Relaxed structures from a DFT study of a recoiling O atom in HfO2; monoclinic baddeleyite structure, axes a < b < c, β = 99°, bonded to 4 Hf, 192-atom cell at 0 K, 43° from pointing at a bonded neighbour, on a line that passes 1.2 Å from the O atom 2.2 Å ahead

They can include metastable forms, forms that only their symmetry keeps from distorting, and reference structures, such as a clean host or a free molecule. Many lattices were held, and may come from another functional. Learned potentials proposed many of the starting structures, and made any amorphous part.

A supercell after a recoil (64 Hf and 128 O atoms), relaxed in r2SCAN:
192
Lattice="8.4685 0 10.3744 6.806 -5.1587 -10.4056 10.183 10.3175 -0.0208" pbc="T T T"
Hf 10.548 -0.227 -9.333
Hf 12.713 2.346 -8.892
Hf 7.73 -2.893 -8.717
O 14.524 3.228 -8.658
O 9.368 -1.735 -8.614
O 6.054 -3.884 -7.865
O 11.147 1.217 -7.922
O 11.688 -1.264 -7.715
O 16.706 3.911 -7.666
O 13.44 1.72 -6.977
O 8.427 -3.508 -6.928
Hf 10.143 -2.364 -6.733
Hf 15.189 2.745 -6.72
Hf 12.305 0.211 -6.292
Hf 17.351 5.331 -6.265
O 8.914 -0.896 -6.025
O 14.006 -0.885 -5.995
O 14.083 4.295 -6.02
O 19.091 4.274 -6.033
O 10.74 -3.854 -5.363
O 10.732 1.315 -5.321
O 15.816 1.317 -5.311
O 15.818 6.489 -5.296
O 6.181 -1.325 -5.12
O 11.219 -1.327 -5.143
O 11.26 3.815 -5.113
O 16.342 3.828 -5.077
O 7.982 0.87 -4.407
O 13.036 0.855 -4.392
O 13.015 5.933 -4.361
O 18.122 6 -4.389
Hf 19.837 4.922 -4.171
Hf 4.579 -0.175 -4.107
Hf 9.671 -0.219 -4.132
Hf 14.727 -0.243 -4.07
Hf 14.741 4.94 -4.106
Hf 9.722 4.97 -4.149
Hf 11.842 -2.848 -3.824
Hf 6.795 -2.796 -3.674
Hf 6.817 2.388 -3.693
Hf 11.87 2.366 -3.697
Hf 16.962 2.381 -3.717
Hf 11.895 7.508 -3.716
O 3.454 -1.749 -3.456
O 8.523 -1.723 -3.415
O 13.505 -1.7 -3.399
O 13.611 3.391 -3.408
O 18.688 3.433 -3.439
O 8.537 3.454 -3.431
O 10.265 -3.886 -2.757
O 10.322 1.228 -2.713
O 5.246 1.276 -2.715
O 15.424 1.256 -2.731
O 10.309 6.427 -2.713
O 15.418 6.408 -2.718
O 10.862 -1.279 -2.499
O 5.74 -1.238 -2.51
O 10.834 3.909 -2.491
O 15.896 3.899 -2.488
O 20.986 3.928 -2.549
O 15.795 -1.288 -2.316
O 12.688 -3.795 -2.242
O 7.545 1.741 -1.805
O 12.627 1.673 -1.77
O 17.73 1.741 -1.82
O 12.634 6.886 -1.806
O 17.714 6.885 -1.793
Hf 14.067 -2.563 -1.551
Hf 19.462 2.816 -1.552
Hf 14.35 7.95 -1.554
Hf 9.261 -2.369 -1.52
Hf 9.256 2.817 -1.534
Hf 14.316 2.778 -1.524
Hf 16.611 0.284 -1.167
Hf 21.607 5.408 -1.175
Hf 6.395 0.217 -1.098
Hf 11.437 0.187 -1.093
Hf 11.443 5.414 -1.088
Hf 16.554 5.364 -1.097
O 2.996 -0.857 -0.829
O 18.233 -0.885 -0.835
O 8.123 -0.841 -0.844
O 8.092 4.327 -0.837
O 13.143 4.292 -0.832
O 18.267 4.29 -0.843
O 13.302 -0.888 -0.704
O 23.236 4.281 -0.717
O 20.042 1.317 -0.155
O 15.301 -3.313 -0.134
O 14.981 1.195 -0.117
O 4.817 1.306 -0.128
O 9.914 1.342 -0.139
O 20.128 6.448 -0.136
O 14.973 6.462 -0.133
O 9.878 6.568 -0.11
O 12.624 -3.613 0.141
O 5.323 -1.354 0.079
O 10.416 -1.35 0.089
O 5.282 3.818 0.087
O 15.439 3.768 0.088
O 20.573 3.808 0.061
O 10.364 3.868 0.118
O 10.319 9.144 0.131
O 17.245 0.794 0.778
O 7.142 0.864 0.774
O 7.039 5.956 0.82
O 12.159 6.035 0.807
O 17.296 5.996 0.782
O 2.056 0.799 0.878
O 12.107 0.851 0.858
Hf 3.767 -0.251 1.07
Hf 8.857 -0.24 1.074
Hf 19.029 4.935 1.064
Hf 8.797 4.966 1.081
Hf 13.877 4.954 1.058
Hf 13.763 -0.118 1.155
Hf 23.721 5.032 1.178
Hf 11.153 -2.889 1.537
Hf 5.962 2.347 1.481
Hf 10.973 2.421 1.535
Hf 16.115 2.355 1.506
Hf 16.136 7.503 1.488
Hf 10.969 7.601 1.505
O 17.816 3.417 1.739
O 7.652 -1.714 1.757
O 7.668 3.444 1.774
O 12.728 3.435 1.769
O 12.737 8.58 1.754
O 12.726 -1.662 1.897
O 21.927 5.499 1.986
O 19.584 6.431 2.447
O 15.13 -1.208 2.52
O 4.39 1.241 2.461
O 9.452 1.261 2.478
O 14.509 1.291 2.498
O 9.456 6.387 2.494
O 14.537 6.403 2.465
O 9.967 -1.226 2.685
O 20.079 3.846 2.673
O 9.941 3.908 2.743
O 15.042 3.913 2.686
O 15.046 9.037 2.654
O 6.704 1.694 3.327
O 16.846 1.707 3.375
O 11.732 1.784 3.429
O 11.726 6.904 3.405
O 16.863 6.87 3.363
Hf 13.467 7.939 3.646
Hf 18.62 7.929 3.63
Hf 13.454 -2.323 3.729
Hf 8.376 2.789 3.692
Hf 13.474 2.822 3.678
Hf 18.567 2.797 3.663
O 21.818 7.19 3.688
Hf 20.887 5.386 3.959
Hf 5.539 0.189 4.055
Hf 10.601 0.231 4.104
Hf 15.694 0.219 4.086
Hf 10.587 5.385 4.125
Hf 15.697 5.388 4.088
O 7.212 -0.921 4.375
O 12.409 -0.683 4.354
O 12.32 4.343 4.37
O 17.398 4.294 4.356
O 19.229 6.479 5.041
O 9.043 1.342 5.085
O 14.152 1.361 5.08
O 14.123 6.494 5.065
O 9.532 -1.314 5.302
O 14.623 3.855 5.292
O 14.623 8.995 5.265
O 9.496 3.843 5.39
O 6.329 0.954 5.794
O 11.307 0.855 6.04
O 11.323 6.022 6.015
O 16.466 6.066 5.969
Hf 7.963 -0.212 6.247
Hf 13.053 4.959 6.262
Hf 15.279 7.536 6.685
Hf 10.144 2.36 6.769
O 11.867 3.457 6.977
O 16.93 8.698 7.02
O 8.575 1.222 7.705
O 13.703 6.431 7.656
O 14.196 3.926 7.874
O 19.292 9.068 7.899
O 10.947 1.701 8.598
O 15.997 6.909 8.592
Hf 12.641 2.786 8.847
Hf 17.703 8.041 8.895
Hf 14.842 5.387 9.274
Hf 9.753 0.244 9.361
